Relaxed surfaces of ZrNbGe (P4/nmm)

Miller indices refer to the conventional cell with roughly a = 3.9 Å, c = 7.5 Å. A slab's termination, or an adsorbate's site, needn't be the most stable one. Unless it was free, the lattice is the bulk crystal's, which may come from another functional.

A (001) slab (4 Ge, 4 Nb and 4 Zr atoms), relaxed in r2SCAN:
12
Lattice="3.8499 0 0 0 3.8499 0 0 0 28.0596" pbc="T T F"
Zr 0.962 0.962 7.715
Ge 2.887 2.887 8.198
Nb 2.887 0.962 10.224
Nb 0.962 2.887 10.224
Ge 0.962 0.962 12.217
Zr 2.887 2.887 13.005
Zr 0.962 0.962 15.054
Ge 2.887 2.887 15.842
Nb 2.887 0.962 17.835
Nb 0.962 2.887 17.835
Ge 0.962 0.962 19.861
Zr 2.887 2.887 20.345

A (111) slab (10 Ge, 10 Nb and 10 Zr atoms), relaxed in r2SCAN:
30
Lattice="5.4446 0 0 2.7223 8.0418 0 0 0 26.4613" pbc="T T F"
Ge 5.445 0.541 7.434
Zr 2.722 1.113 7.93
Nb 4.135 6.292 8.16
Nb 6.755 6.292 8.16
Ge 2.722 3.884 8.496
Zr 5.445 3.124 8.57
Ge 5.445 7.617 10.148
Zr 5.445 0.278 10.301
Nb 4.08 5.271 10.651
Nb 6.809 5.271 10.651
Zr 2.722 2.28 10.993
Ge 5.445 2.935 11.293
Ge 2.722 6.685 12.62
Zr 5.445 7.402 12.906
Nb 4.085 4.356 13.231
Nb 6.805 4.356 13.231
Zr 5.445 1.309 13.555
Ge 2.722 2.026 13.842
Ge 5.445 5.776 15.168
Zr 2.722 6.431 15.468
Nb 1.365 3.44 15.81
Nb 4.08 3.44 15.81
Zr 2.722 0.391 16.16
Ge 5.445 1.095 16.313
Zr 5.445 5.588 17.891
Ge 2.722 4.828 17.965
Nb 1.31 2.419 18.301
Nb 4.135 2.419 18.301
Zr 2.722 7.598 18.532
Ge 2.722 0.128 19.027

A (110) slab (10 Ge, 10 Nb and 10 Zr atoms), relaxed in r2SCAN with the first 12 atoms held:
30
Lattice="5.4446 0 0 0 7.567 0 0 0 27.2505" pbc="T T F"
Ge 2.722 1.989 11.583
Zr 0 2.746 11.583
Zr 2.722 4.821 11.583
Ge 0 5.578 11.583
Nb 1.361 0 12.945
Nb 4.083 0 12.945
Ge 0 1.989 14.306
Zr 2.722 2.746 14.306
Zr 0 4.821 14.306
Ge 2.722 5.578 14.306
Nb 1.361 0 15.667
Nb 4.083 0 15.667
Nb 1.361 0 7.626
Nb 4.083 0 7.626
Ge 0 2.107 8.653
Ge 2.722 5.46 8.653
Zr 2.722 2.666 8.956
Zr 0 4.901 8.956
Nb 1.361 0 10.212
Nb 4.083 0 10.212
Ge 2.722 1.957 16.993
Zr 0 2.757 16.997
Zr 2.722 4.81 16.997
Ge 0 5.61 16.993
Nb 1.361 0 18.459
Nb 4.083 0 18.459
Zr 2.722 2.768 19.544
Zr 0 4.799 19.544
Ge 0 2.008 19.773
Ge 2.722 5.559 19.773

A (112) slab (10 Ge, 10 Nb and 10 Zr atoms), relaxed in r2SCAN:
30
Lattice="5.4446 0 0 0 9.3222 0 0 0 24.8372" pbc="T T F"
Zr 0 1.63 7.712
Ge 2.722 2.256 7.796
Ge 2.722 6.975 7.985
Nb 1.337 4.62 8.083
Nb 4.107 4.62 8.083
Zr 0 7.502 8.628
Zr 2.722 9.284 9.633
Ge 0 0.516 10.155
Nb 1.359 2.973 10.207
Nb 4.086 2.973 10.207
Ge 0 5.388 10.326
Zr 2.722 5.986 10.697
Zr 0 7.686 11.917
Ge 2.722 8.293 12.347
Nb 1.362 1.372 12.419
Nb 4.083 1.372 12.419
Ge 2.722 3.774 12.49
Zr 0 4.381 12.92
Zr 2.722 6.081 14.14
Ge 0 6.679 14.511
Nb 1.359 9.094 14.631
Nb 4.086 9.094 14.631
Ge 0 2.229 14.682
Zr 2.722 2.783 15.204
Zr 0 4.565 16.209
Nb 1.337 7.447 16.755
Nb 4.107 7.447 16.755
Ge 2.722 5.092 16.852
Ge 2.722 0.489 17.041
Zr 0 1.115 17.126
